Relaxed structures: Hf3Cr on amorphous HfSiO4

The learned potential PET-MAD made the oxide and the electrode by melting and quenching. DFT then relaxed the atoms toward forces of 0.1 eV/Å.

A periodic stack of oxide and electrode (Cr15Hf65O76Si19), relaxed in r2SCAN:
175
Lattice="10.5 0 0 0 10.5 0 0 0 26.3947" pbc="T T T"
O 5.827 8.381 0.041
O 5.806 3.284 0.339
O 0.738 0.211 0.674
O 4.742 0.11 0.766
Si 9.131 3.083 0.838
O 5.151 5.896 0.756
O 3.19 7.787 0.987
O 7.413 10.206 1.006
Si 5.928 9.559 1.116
Hf 9.33 9.706 1.088
O 9.917 7.815 1.257
Hf 4.73 1.995 1.427
O 2.56 5.232 1.425
Si 3.743 6.363 1.448
O 0.07 2.896 1.532
O 7.821 6.123 1.727
O 2.704 2.201 1.812
O 7.988 3.197 2.021
Hf 6.438 4.726 2.018
Si 8.983 7.053 2.342
Hf 0.928 1.224 2.39
O 9.427 0.696 2.64
O 5.764 8.989 2.639
O 4.525 3.795 2.706
O 5.95 1.624 2.862
Hf 2.645 3.953 2.89
O 8.312 8.45 2.943
O 4.223 6.436 3.002
O 1.339 9.893 3.192
Hf 7.777 1.484 3.578
O 9.784 6.342 3.556
Si 6.939 8.871 3.75
O 6.505 5.167 3.962
O 1.547 2.355 4.153
O 2.163 5.727 4.385
Si 3.476 6.737 4.387
O 3.231 8.325 4.399
O 7.286 10.267 4.447
Si 1.94 9.299 4.544
O 6.589 7.717 4.817
Hf 0.252 6.206 5.235
Si 6.161 6.179 5.159
O 8.269 2.389 5.26
O 2.365 0.101 5.407
O 0.961 8.32 5.425
O 4.53 6.275 5.53
Si 1.882 1.643 5.607
O 10.416 4.39 5.833
O 3.042 2.396 6.389
O 0.497 1.534 6.539
O 6.85 5.776 6.541
Hf 9.485 2.925 6.68
O 9.855 7.077 6.846
Hf 1.02 8.225 7.576
Hf 3.744 1.624 8.113
Hf 5.278 9.558 8.274
O 8.935 1.451 8.517
Hf 6.415 5.594 8.453
Hf 3.579 6.729 8.505
Hf 8.654 7.432 8.455
Hf 0.448 0.571 8.565
Hf 6.907 2.277 8.737
Si 8.757 4.548 8.787
Hf 0.943 5.347 9.356
Cr 2.777 9.821 9.456
Hf 4.412 3.932 9.871
Cr 6.432 8.232 9.994
Cr 10.323 8.451 9.983
Cr 2.006 7.941 10.346
Hf 8.176 10.457 10.263
Hf 9.689 2.683 10.389
Hf 2.161 2.216 10.522
Cr 4.37 8.409 10.666
Hf 4.971 0.795 10.903
Cr 6.958 3.428 10.988
Cr 3.083 5.895 11.001
Hf 8.982 5.744 11.191
Cr 8.478 8.24 11.314
Hf 0.744 10.419 11.555
Hf 5.912 6.046 11.683
Hf 1.032 4.452 12.19
Cr 3.312 9.41 12.343
Cr 3.483 7.152 12.644
Hf 0.727 7.497 12.679
Hf 4.671 3.396 12.751
Cr 7.891 3.918 12.763
Hf 6.138 8.9 12.794
Cr 9.832 2.307 12.889
Hf 7.127 1.554 13.403
Hf 9.169 9.696 13.427
Hf 1.963 2.143 13.959
Hf 8.342 7.045 14.198
Hf 4.501 0.341 14.449
Hf 2.842 5.136 14.415
Hf 9.909 4.44 14.72
Hf 1.477 9.739 14.725
Hf 5.841 5.558 14.814
Hf 3.981 8.02 15.011
Cr 7.108 9.481 15.134
Hf 9.743 1.412 15.21
Cr 7.513 3.612 15.616
Hf 4.398 2.939 15.848
Hf 0.802 6.95 15.846
Cr 1.335 3.771 16.43
Hf 9.411 9.247 16.447
Hf 6.971 1.206 16.619
Hf 1.622 1.22 16.944
Hf 3.655 5.907 17.006
Hf 8.429 5.966 16.99
Hf 5.91 8.393 17.197
Hf 9.389 3.127 17.534
Hf 4.339 0.47 17.666
Hf 2.63 8.453 17.92
Hf 6.203 3.912 18
O 7.154 6.925 18.343
Hf 2.935 3.42 18.505
Hf 0.848 5.511 18.457
O 6.552 9.217 19.185
Si 6.932 7.723 19.758
O 4.613 0.764 19.955
O 5.466 4.313 20.003
Hf 4.141 6.145 19.989
O 2.521 7.683 20.018
Hf 6.673 0.558 20.221
O 8.349 7.866 20.473
O 0.63 5.918 20.588
O 5.749 7.093 20.611
O 2.977 2.787 20.663
O 1.993 0.44 20.846
O 0.217 8.615 20.754
O 9.15 0.09 20.886
Si 3.4 1.218 20.978
Si 1.248 7.396 21.026
O 6.968 2.305 21.183
Si 9.216 8.987 21.209
Si 6.257 3.815 21.35
Hf 1.636 4.212 21.408
O 10.468 2.888 21.485
O 7.62 4.651 21.609
O 3.183 5.667 21.676
Hf 0.392 0.843 21.922
O 6.709 9.93 21.864
O 3.978 1.018 22.495
Hf 8.755 3.321 22.529
O 5.328 3.785 22.641
O 1.362 7.374 22.642
O 8.842 8.788 22.812
O 0.565 9.876 23.219
O 1.655 4.493 23.336
Si 7.299 9.341 23.255
O 1.665 1.721 23.493
O 9.479 1.478 23.609
Hf 2.733 6.074 23.695
O 9.355 4.61 23.776
O 6.603 8.024 23.775
Si 3.217 1.356 23.899
O 7.359 2.668 24.123
O 3.954 7.814 24.335
Hf 0.045 8.114 24.314
O 7.355 0.049 24.369
O 4.387 5.339 24.633
Si 8.219 1.388 24.674
Hf 5.554 3.696 24.657
O 4.06 2.377 24.792
O 2.871 0.116 24.933
Hf 0.747 0.349 25.041
O 7.02 5.332 24.971
Si 8.68 5.343 25.059
O 9.188 6.846 25.07
Hf 5.681 6.966 25.136
O 1.614 7.087 25.123
O 9.597 9.647 25.44
Hf 2.817 8.67 25.677
O 8.831 1.768 26.169
O 9.069 4.413 26.33

A periodic stack of oxide and electrode (Cr15Hf65O76Si19), relaxed in r2SCAN:
175
Lattice="10.5 0 0 0 10.5 0 0 0 26.8176" pbc="T T T"
Hf 9.941 4.25 -0.001
O 2.326 10.095 0.162
O 1.683 7.145 0.312
O 8.842 0.428 0.439
O 1.369 3.884 0.436
O 3.792 4.882 0.355
O 5.012 0.245 0.763
O 3.491 2.247 0.884
Si 2.857 3.761 1.018
O 7.409 8.343 1.059
Hf 1.055 8.928 1.114
Hf 5.584 8.849 1.24
Hf 8.54 6.799 1.465
O 9.692 2.627 1.62
Si 9.486 1.037 1.779
O 9.666 5.067 1.945
O 0.399 0.281 2.087
O 5.783 3.186 2.097
O 6.963 5.689 2.055
O 9.988 8.028 2.405
Hf 4.834 1.506 2.526
O 2.946 3.966 2.632
O 4.593 7.846 2.618
Si 6.5 4.396 2.912
O 2.224 9.033 2.919
O 6.139 10.447 3.043
O 8.586 0.903 3.127
Hf 9.723 3.712 3.426
O 7.819 3.776 3.635
Si 3.463 8.26 3.646
Hf 1.551 0.441 3.87
O 1.101 2.419 3.895
Si 7.509 10.441 3.912
Si 2.134 3.733 3.988
Si 9.662 8.42 3.99
O 8.108 8.94 3.961
O 0.983 4.878 4.101
O 5.473 4.756 4.156
O 5.184 2.101 4.606
O 2.871 7.058 4.567
O 0.138 9.53 4.606
O 4.106 9.335 4.707
O 9.567 7.022 4.789
Si 4.838 3.633 5.12
O 3.204 3.785 5.205
O 7.444 0.421 5.486
O 9.661 3.912 5.601
Hf 0.073 5.712 5.819
O 2.257 0.352 5.879
Si 3.522 9.839 6.112
Si 3.11 6.911 6.174
O 4.594 6.465 6.516
O 5.522 3.529 6.616
Hf 6.139 1.503 6.675
O 1.838 6.085 6.748
O 2.917 8.469 6.83
O 4.687 0.059 6.967
Hf 8.695 10.142 7.285
Hf 9.405 3.403 7.63
Hf 1.442 0.57 7.983
Hf 5.445 7.052 8.257
Hf 6.38 4.288 8.457
Hf 8.52 6.753 8.464
Hf 0.747 5.723 8.812
Cr 9.882 1.165 9.016
Hf 5.11 9.951 9.108
Hf 2.611 8.153 9.193
Hf 7.41 1.536 9.544
Cr 7.565 9.123 9.457
Hf 4.322 2.336 9.69
Hf 10.208 9.104 9.734
Hf 1.126 2.946 9.954
Hf 3.744 5.37 10.24
Hf 8.957 4.321 10.526
Hf 2.393 0.138 10.873
Hf 6.833 6.915 10.933
Cr 9.419 7.022 10.964
Hf 6.036 3.985 11.551
Hf 1.451 6.394 11.667
Hf 4.24 8.254 11.694
Hf 9.955 1.102 11.792
Hf 5.503 0.789 11.902
Hf 3.301 2.93 12.212
Hf 7.922 9.366 12.357
Hf 0.343 8.822 12.843
Hf 0.418 3.823 12.956
Hf 8.761 6.156 13.247
Hf 3.858 5.574 13.36
Hf 7.93 2.488 13.494
Hf 1.786 0.881 13.907
Cr 4.471 10.401 14.078
Hf 6.074 7.795 14.299
Hf 3.042 8.442 14.488
Cr 9.481 0.106 14.574
Hf 4.931 2.492 14.716
Cr 8.942 8.539 14.948
Cr 10.094 2.289 14.976
Hf 6.511 4.951 15.144
Hf 0.905 6.462 15.14
Hf 6.771 0.064 15.23
Cr 9.334 4.441 15.273
Hf 2.181 3.642 15.508
Cr 0.786 9.468 15.625
Cr 3.921 6.046 15.854
Cr 8.456 6.577 15.986
Hf 3.298 0.529 16.486
Cr 4.861 8.862 16.5
Hf 7.9 2.717 16.585
Cr 7.181 8.166 16.914
Cr 5.709 6.77 17.113
Hf 0.307 0.978 17.297
Cr 2.598 5.351 17.422
Hf 5.067 3.936 17.528
Hf 0.054 4.484 17.523
Hf 10.108 8.044 17.487
Hf 2.687 8.05 17.49
Hf 7.655 5.292 18.257
Hf 2.49 2.886 18.446
O 9.37 9.783 18.39
O 0.018 1.01 19.714
Si 9.473 10.23 19.918
O 4.538 2.76 20.384
O 7.817 4.924 20.438
O 10.115 6.084 20.568
O 2.014 2.386 20.712
O 10.014 3.374 20.782
O 8.235 0.085 20.852
Si 0.398 2.036 20.944
Hf 5.855 4.259 20.916
O 10.13 9.091 20.917
Si 9.291 4.809 21.119
Si 3.505 2.132 21.45
Hf 0.609 7.489 21.571
O 4.633 5.597 21.651
O 3.628 0.56 21.797
O 2.529 8.155 22.009
O 0.163 1.097 22.248
O 6.748 3.755 22.617
O 1.436 5.744 22.561
Hf 8.648 9.661 22.615
O 3.659 3.019 22.79
O 9.42 4.908 22.766
O 7.521 8.01 22.76
Hf 3.4 6.443 22.885
O 6.959 0.143 23.066
Hf 3.457 9.651 23.129
O 0.94 3.26 23.324
O 10.266 8.004 23.348
Si 0.421 4.753 23.427
O 4.826 8.004 23.374
Si 6.404 7.753 23.902
Hf 0.757 1.468 24.154
O 2.102 10.47 24.239
O 9.447 0.154 24.392
Si 3.705 3.419 24.369
O 3.442 5.052 24.431
Si 6.403 0.011 24.549
Hf 6.789 4.282 24.5
O 6.406 6.244 24.485
O 4.763 0.161 24.613
O 2.36 7.411 24.607
O 5.173 3.221 25.007
O 0.37 5.227 24.968
O 6.683 8.953 25.016
O 2.669 2.379 25.105
Hf 0.338 7.376 25.264
O 7.236 1.088 25.454
Si 8.848 0.95 25.72
O 10.023 2.13 25.685
O 8.216 3.96 25.768
Hf 3.334 6.54 26.222
Hf 3.56 0.815 26.256
O 10.383 8.898 26.352
O 9.407 6.348 26.563
O 4.642 7.877 26.624

A periodic stack of oxide and electrode (Cr15Hf65O76Si19), relaxed in r2SCAN:
175
Lattice="10.5 0 0 0 10.5 0 0 0 26.5783" pbc="T T T"
O 5.279 9.604 0.003
O 3.191 5.566 0.248
Hf 0.653 2.741 0.439
Hf 9.833 6.115 0.543
Si 1.689 8.703 0.597
O 0.914 7.32 0.816
O 9.295 2.161 0.944
O 7.755 9.61 0.881
O 5.333 7.15 1.207
O 3.189 8.665 1.26
Si 4.803 8.689 1.262
O 0.879 9.879 1.396
O 8.463 6.947 1.582
Hf 4.211 5.679 1.828
O 1.873 2.306 1.885
O 10.432 4.619 1.866
O 7.043 2.75 1.971
O 4.302 3.47 2.232
Hf 7.811 8.494 2.582
O 5.556 9.152 2.641
O 4.105 0.942 2.679
Si 3.196 2.246 2.73
Si 5.836 3.324 2.869
Si 0.326 9.901 2.936
O 6.045 4.942 3.099
O 9.635 8.867 3.212
O 10.274 0.873 3.304
Hf 8.549 1.738 3.289
O 3.034 6.176 3.271
Si 10.162 4.877 3.434
O 7.444 0.151 3.48
O 8.576 4.874 3.744
O 1.601 9.581 3.893
Hf 5.442 0.203 3.969
O 0.46 6.18 3.983
O 7.171 7.166 4.074
O 5.78 2.406 4.183
O 0.254 3.551 4.17
Si 7.178 5.588 4.215
O 2.798 2.583 4.264
Si 2.003 6.212 4.515
Si 1.614 3.349 5.047
O 4.022 9.618 5.029
O 8.313 2.283 5.189
Si 2.459 9.149 5.161
O 2.201 4.845 5.393
O 2.28 7.54 5.404
O 6.71 4.903 5.621
O 5.987 0.535 5.993
O 1.148 2.508 6.333
Hf 6.388 2.705 6.322
O 2.114 9.965 6.523
Hf 9.482 2.199 6.959
Hf 4.22 10.489 7.102
Hf 9.608 8.015 7.41
Hf 7.164 5.809 7.549
Hf 7.263 10.384 7.634
O 5.842 3.734 8.061
Hf 1.749 3.233 8.255
Hf 1.213 10.447 8.326
Hf 9.832 5.082 8.644
Hf 2.29 6.425 8.719
Hf 5.383 8.138 8.774
Hf 7.543 2.854 9.08
Cr 7.9 8.037 9.134
Hf 4.428 2.091 9.185
Cr 10.096 2.454 9.482
Hf 5.094 5.155 9.588
Hf 9.255 10.345 9.776
Hf 0.1 7.726 10.1
Hf 3.353 9.626 10.295
Hf 6.287 0.012 10.611
Cr 3.043 4.207 10.577
Cr 1.039 4.61 10.63
Hf 7.784 5.802 10.699
Hf 1.397 1.791 11.044
Cr 9.609 3.587 11.39
Hf 2.728 6.802 11.664
Hf 5.561 7.826 11.938
Hf 6.938 2.968 12.039
Hf 4.106 1.732 12.078
Cr 4.747 4.809 12.231
Hf 0.942 9.49 12.221
Hf 8.455 8.476 12.31
Hf 9.27 1.016 12.58
Hf 10.068 5.942 12.734
Hf 2.082 4.196 13.264
Hf 3.59 9.469 13.493
Hf 7.012 5.636 13.607
Hf 6.549 0.09 13.837
Hf 1.575 1.305 14.109
Hf 5.019 3.182 14.333
Hf 9.415 3.441 14.328
Hf 4.156 6.202 14.553
Hf 1.304 7.467 14.6
Hf 9.481 9.504 14.919
Cr 5.446 8.557 15.089
Cr 9.198 6.301 15.327
Cr 0.556 5.142 15.429
Cr 7.417 7.741 15.369
Cr 1.811 9.795 15.848
Hf 4.349 0.625 15.97
Hf 7.243 2.195 16.036
Cr 6.92 4.87 16.208
Cr 3.299 8.567 16.227
Hf 2.207 3.181 16.298
Hf 10.187 1.304 16.502
Cr 4.687 4.383 16.513
Hf 7.229 9.711 16.928
Hf 2.451 6.015 17.128
Hf 10.178 7.766 17.213
Hf 5.397 6.952 17.345
Hf 9.392 4.198 17.384
Cr 7.819 6.27 17.544
Hf 6.347 4.061 18.524
O 1.089 6.698 18.53
Si 0.522 6.783 20.026
O 10.297 8.225 20.057
Hf 7.902 5.991 20.211
O 5.829 10.058 20.322
O 10.028 5.52 20.398
O 3.13 0.493 20.516
O 6.375 4.679 20.622
O 8.53 9.924 20.624
O 0.573 0.075 20.95
O 3.937 8.393 20.933
O 1.405 2.6 21.035
Si 4.305 9.953 20.987
Si 7.104 9.325 21.057
O 1.64 6.577 21.153
O 7.126 7.685 21.151
Si 9.989 9.408 21.157
Si 1.806 1.06 21.298
Hf 0.99 4.461 21.798
O 3.092 4.805 21.816
Hf 4.957 4.316 22.175
Hf 3.315 7.095 22.335
O 7.737 1.523 22.356
O 9.422 3.796 22.384
O 5.405 2.481 22.509
O 4.494 10.429 22.544
O 9.943 8.721 22.623
O 5.125 6.253 22.706
O 6.87 9.56 22.668
O 2.098 0.965 23.001
Si 8.881 2.385 22.987
O 2.136 8.759 22.954
O 0.092 5.864 23.109
O 10.155 1.44 23.221
Hf 6.13 0.908 23.391
Hf 6.466 7.66 23.45
O 7.593 5.995 23.512
O 1.403 3.465 23.636
Si 1.045 1.887 23.898
Hf 0.577 7.669 23.912
O 4.525 8.306 23.968
O 2.326 6.474 24.08
Hf 9.075 5.06 24.232
Hf 3.282 9.809 24.191
O 4.216 3.992 24.266
O 8.391 2.981 24.462
O 4.373 1.18 24.751
O 7.115 8.489 25.11
Hf 2.462 4.796 25.168
O 9.753 6.867 25.227
O 7.079 0.681 25.34
O 0.924 1.522 25.449
Si 4.345 2.714 25.351
O 1.817 9.02 25.554
O 0.575 4.472 25.934
O 2.953 2.984 26.128
Si 6.891 9.727 26.121
O 5.714 3.002 26.161
O 8.395 4.694 26.264
Hf 7.692 2.818 26.411

A periodic stack of oxide and electrode (Cr15Hf65O76Si19), relaxed in r2SCAN:
175
Lattice="10.5 0 0 0 10.5 0 0 0 25.8331" pbc="T T T"
O 5.031 6.105 0.018
O 9.229 2.531 0.158
O 3.365 0.211 0.297
Hf 3.419 5.077 0.276
O 0.389 0.503 0.399
Si 0.282 2.131 0.429
O 9.444 6.507 0.367
O 6.49 2.248 0.456
Si 7.868 2.947 0.949
O 7.765 4.526 1.045
O 6.881 7.74 0.96
O 9.783 8.771 1.215
Hf 0.552 6.805 1.347
O 3.53 3.088 1.404
O 1.509 5.047 1.404
O 1.649 9.089 1.69
Si 3.116 9.893 1.706
Si 0.212 10.011 1.667
O 0.668 2.622 1.946
Hf 8.018 6.238 2.021
O 4.259 8.828 2.026
O 3.744 5.56 2.295
O 8.079 2.254 2.485
O 6.408 0.039 2.789
Hf 2.362 3.881 2.821
O 2.969 0.506 2.89
O 9.926 6.279 2.939
O 10.301 0.314 2.969
Si 6.94 1.412 3.4
O 7.028 5.258 3.449
O 7.538 7.895 3.446
Hf 5.599 8.799 3.494
Hf 10 2.187 3.771
Si 3.745 5.887 3.907
O 5.821 2.342 4.015
O 2.07 5.997 4.137
O 0.932 3.627 4.183
O 4.695 7.103 4.3
O 3.944 4.342 4.444
Si 3.134 0.25 4.505
O 8.062 1.017 4.597
O 9.044 4.055 4.682
O 4.45 9.841 4.79
Si 7.685 4.958 4.865
Si 8.26 8.011 4.907
Hf 0.269 5.433 5.053
O 9.676 8.683 5.09
O 1.944 9.834 5.121
O 3.214 1.732 5.196
O 0.287 1.465 5.433
O 8.366 6.419 5.391
O 7.12 9.126 5.545
Hf 4.965 2.899 5.807
Si 7.494 0.222 5.949
O 6.628 4.328 5.944
Hf 0.137 10.06 6.311
O 6.204 1.063 6.436
O 0.656 4.189 6.592
Hf 1.728 2.429 6.659
Hf 2.959 8.835 6.793
O 8.694 0.281 7.024
O 3.384 3.754 7.006
Hf 3.198 5.808 7.847
Hf 7.021 4.317 8.037
Hf 5.791 7.824 8.118
Cr 4.261 0.036 8.36
Hf 10.467 4.79 8.432
Hf 0.783 7.704 8.395
Hf 6.391 1.429 8.557
Hf 9.375 1.93 8.609
Hf 1.583 0.356 8.906
Hf 3.841 2.996 9.009
Hf 8.476 6.771 9.003
Hf 9.225 9.517 9.491
Hf 3.452 8.275 9.785
Hf 5.247 5.573 10.043
Cr 4.058 0.587 10.26
Cr 2.606 5.479 10.506
Hf 6.303 9.452 10.603
Hf 0.877 3.22 10.669
Hf 8.45 4.013 10.824
Hf 0.096 6.453 11.189
Hf 9.103 1.091 11.474
Hf 5.777 2.081 11.458
Cr 3.636 4.09 11.634
Hf 1.309 9.636 11.606
Hf 7.432 6.804 11.917
Hf 2.61 1.803 12.389
Hf 4.317 6.942 12.537
Hf 9.351 8.914 12.749
Hf 4.069 9.946 12.712
Hf 5.935 4.484 12.976
Hf 1.688 4.801 13.289
Cr 1.879 7.502 13.287
Hf 6.603 9.256 13.751
Hf 8.808 4.712 13.883
Hf 7.348 1.851 14.056
Hf 0.125 2.037 14.055
Cr 0.111 7.087 14.316
Cr 6.47 6.506 14.642
Hf 4.21 2.452 14.752
Cr 4.097 5.293 14.761
Cr 8.385 7.425 14.886
Hf 1.688 9.551 14.88
Cr 4.31 8.174 15.01
Cr 4.647 10.269 15.399
Hf 9.052 10.327 15.507
Cr 1.645 3.715 15.642
Cr 6.316 3.882 15.56
Cr 10.364 5.173 15.896
Hf 2.259 6.635 16.16
Hf 9.018 2.849 16.325
Cr 5.059 6.387 16.438
Hf 1.727 1.505 16.62
Hf 6.608 8.561 16.743
Hf 6.294 1.315 16.809
Hf 7.749 5.552 16.899
Hf 10.079 7.821 16.873
Hf 3.879 3.93 17.292
Hf 3.598 9.12 17.448
Hf 1.125 4.867 18.334
Si 1.64 7.834 18.675
Hf 3.885 6.366 18.932
O 10.491 8.335 18.964
O 4.619 2.981 19.063
O 6.61 1.352 19.189
O 2.425 9.168 19.508
O 8.541 10.001 19.579
O 1.849 6.514 19.672
Si 5.984 2.739 19.893
O 5.899 9.555 20.048
Si 7.161 0.106 20.125
O 7.254 3.725 20.121
Si 9.64 8.968 20.22
O 0.941 4.044 20.288
Hf 2.952 3.279 20.437
O 2.436 1.365 20.457
O 3.944 5.065 20.873
O 8.83 7.766 20.908
O 4.703 7.386 20.955
O 0.192 9.74 21.164
Hf 2.112 10.169 21.231
O 5.422 2.703 21.436
Si 5.34 8.84 21.394
O 7.346 0.631 21.627
Si 4.56 6.061 21.956
Hf 7.055 3.899 22.131
Hf 0.271 4.422 22.094
O 4.106 9.686 22.072
O 8.767 5.091 22.254
O 6.084 5.656 22.394
O 6.541 8.59 22.408
O 2.207 3.412 22.566
Hf 8.021 7.091 22.561
O 10.428 2.592 22.89
O 1.046 6.051 22.922
O 3.644 6.373 23.233
O 2.117 0.774 23.28
Si 1.428 2.26 23.452
O 2.173 8.521 23.538
Hf 6.966 0.785 23.56
O 7.385 2.666 23.605
Si 2.149 6.905 23.717
O 9.373 7.925 23.677
O 5.042 0.853 24.177
Hf 3.594 9.862 24.168
O 7.089 7.165 24.478
O 4.13 3.684 24.84
O 7.926 10.171 24.838
O 4.866 8.581 24.964
O 1.32 2.615 25.087
O 2.09 6.563 25.335
Hf 8.566 8.391 25.37
Si 5.848 7.411 25.512
Hf 4.586 2.117 25.82

A periodic stack of oxide and electrode (Cr15Hf65O76Si19), relaxed in r2SCAN:
175
Lattice="10.5 0 0 0 10.5 0 0 0 26.425" pbc="T T T"
O 10.152 7.457 0.047
Hf 8.177 5.93 0.184
O 0.022 2.693 0.414
O 6.638 4.699 0.382
O 1.498 9.612 0.36
O 4.334 8.098 0.455
Si 5.502 3.653 0.797
O 4.075 4.472 1.19
O 9.475 0.006 1.431
Hf 0.7 6.376 1.684
O 7.654 7.245 1.708
O 9.423 5.466 1.873
Si 4.7 8.742 1.926
Hf 7.888 9.174 1.902
O 6.012 9.704 1.908
O 5.901 2.739 2.046
O 2.86 6.457 1.994
Si 1.783 9.647 2
Hf 10.182 1.815 2.097
O 0.845 8.316 2.398
O 3.345 9.478 2.385
O 1.425 0.702 2.452
Si 3.123 4.932 2.499
O 8.449 2.51 2.657
O 1.58 4.457 2.676
O 5.095 7.543 2.938
Si 7.038 3.109 3.173
O 7.03 4.731 3.28
Hf 8.33 6.146 3.682
O 8.85 8.557 3.656
O 3.938 4.615 3.843
O 0.182 6.343 3.927
O 0.436 2.421 4.043
O 1.523 9.615 4.306
O 6.62 2.354 4.535
Hf 0.14 8.271 4.534
Hf 1.828 1.023 4.618
Hf 0.44 4.349 4.708
Hf 5.277 7.644 4.856
O 9.008 4.667 5.002
O 5.147 9.604 5.026
O 3.536 1.851 5.096
O 7.088 6.989 5.157
Si 3.668 4.982 5.425
O 3.789 6.566 5.55
Hf 5.292 2.239 5.923
O 2.167 4.521 5.861
O 4.843 4.214 6.25
O 0.87 0.59 6.37
O 0.714 8.409 6.523
O 3.024 9.643 6.498
Si 4.622 9.694 6.562
Hf 8.91 4.734 7.13
O 5.12 0.611 7.164
O 5.353 8.394 7.246
Si 1.544 9.719 7.253
Hf 7.445 7.306 7.399
Hf 1.196 4.486 7.89
Hf 0.126 1.671 8.034
Hf 6.078 4.585 8.095
Hf 10.428 7.287 8.145
Hf 7.894 2.457 9.148
Hf 4.731 1.258 9.152
Hf 3.63 5.206 9.37
Hf 8.491 9.408 9.353
Hf 5.296 8.442 9.556
Hf 1.772 10.115 9.849
Hf 2.079 2.644 10.139
Hf 8.191 5.977 10.058
Cr 10.073 3.855 10.256
Cr 0.786 5.322 10.745
Hf 2.309 7.399 10.706
Cr 5.485 6.169 10.819
Hf 5.683 3.471 10.896
Hf 9.976 0.998 10.956
Hf 6.811 0.62 11.231
Cr 4.231 10.214 11.231
Hf 10.184 8.359 11.726
Hf 7.256 8.286 12.122
Hf 3.451 4.853 12.253
Hf 8.314 3.102 12.367
Cr 6.443 5.763 12.592
Hf 3.562 1.913 12.731
Hf 1.952 9.969 12.719
Hf 0.797 3.317 12.826
Hf 4.298 7.882 12.888
Hf 9.292 5.704 12.99
Hf 9.109 0.246 13.808
Hf 1.616 6.377 13.792
Hf 5.711 0.092 13.896
Hf 5.852 3.456 13.996
Cr 8.804 7.822 14.534
Cr 4.202 5.461 14.722
Cr 2.7 3.838 14.893
Cr 9.366 2.675 15.007
Hf 6.227 7.113 15.006
Cr 3.438 9.792 15.078
Hf 1.319 1.435 15.201
Hf 0.808 8.939 15.25
Cr 0.215 4.197 15.369
Cr 7.654 9.422 15.51
Hf 8.011 4.769 15.719
Cr 10.369 6.481 15.886
Hf 4.162 1.952 15.954
Hf 7.243 1.657 16.254
Hf 3.332 7.419 16.284
Cr 2.229 5.2 16.773
Hf 5.473 9.606 16.759
Hf 5.162 4.893 17.056
Hf 9.667 10.484 17.055
Hf 8.232 7.42 17.25
Hf 2.443 10.228 17.412
Cr 0.036 5.288 17.551
Hf 9.345 2.908 17.8
Hf 1.854 2.958 17.908
Hf 0.884 7.758 18.234
O 5.055 5.595 19.117
Hf 3.008 5.602 19.24
O 9.817 9.065 19.158
O 7.669 7.403 19.324
O 1.677 1.404 19.811
O 2.6 3.716 19.923
Hf 10.324 0.613 20.064
O 9.477 2.49 20.214
O 1.529 6.811 20.158
Si 8.781 8.271 20.155
Hf 6.463 5.974 20.534
O 7.802 4.552 20.678
Si 2.613 2.332 20.776
O 4.093 1.741 20.881
O 10.458 4.83 20.957
O 8.159 9.53 20.984
Si 9.191 3.842 21.103
O 9.619 7.313 21.13
Si 0.419 6.362 21.282
O 6.895 7.43 21.817
O 5.706 9.771 21.855
O 0.295 10.303 21.907
O 5.096 5.543 21.95
Si 7.085 8.982 22.114
Hf 5.236 1.066 22.297
O 1.946 2.423 22.266
O 6.936 1.95 22.522
O 9.035 3.492 22.713
O 0.944 6.478 22.777
O 3.942 3.67 23.214
Si 5.065 4.87 23.411
Si 0.733 10.028 23.436
Si 7.613 3.056 23.472
Si 2.433 3.218 23.609
O 7.739 9.223 23.577
O 6.55 4.251 23.683
O 2.334 9.956 23.687
O 1.217 4.172 24.041
O 4.585 0.903 24.121
O 0.132 8.633 24.207
O 0.029 0.561 24.569
Hf 0.681 6.601 24.737
O 4.562 5.622 24.751
O 5.507 8.92 24.771
O 8.249 2.582 24.871
O 2.604 2.327 24.968
Hf 10.14 3.192 25.018
O 2.559 7.529 25.033
Si 7.079 8.624 24.95
Hf 3.604 9.355 25.14
O 7.396 7.067 25.2
O 9.606 5.114 25.3
Si 4.006 1.647 25.453
O 5.054 2.745 25.97
Hf 10.135 9.596 26.002
O 7.978 9.354 26.163
Hf 3.541 6.314 26.299
O 3.757 0.401 26.41
O 1.609 5.649 26.375
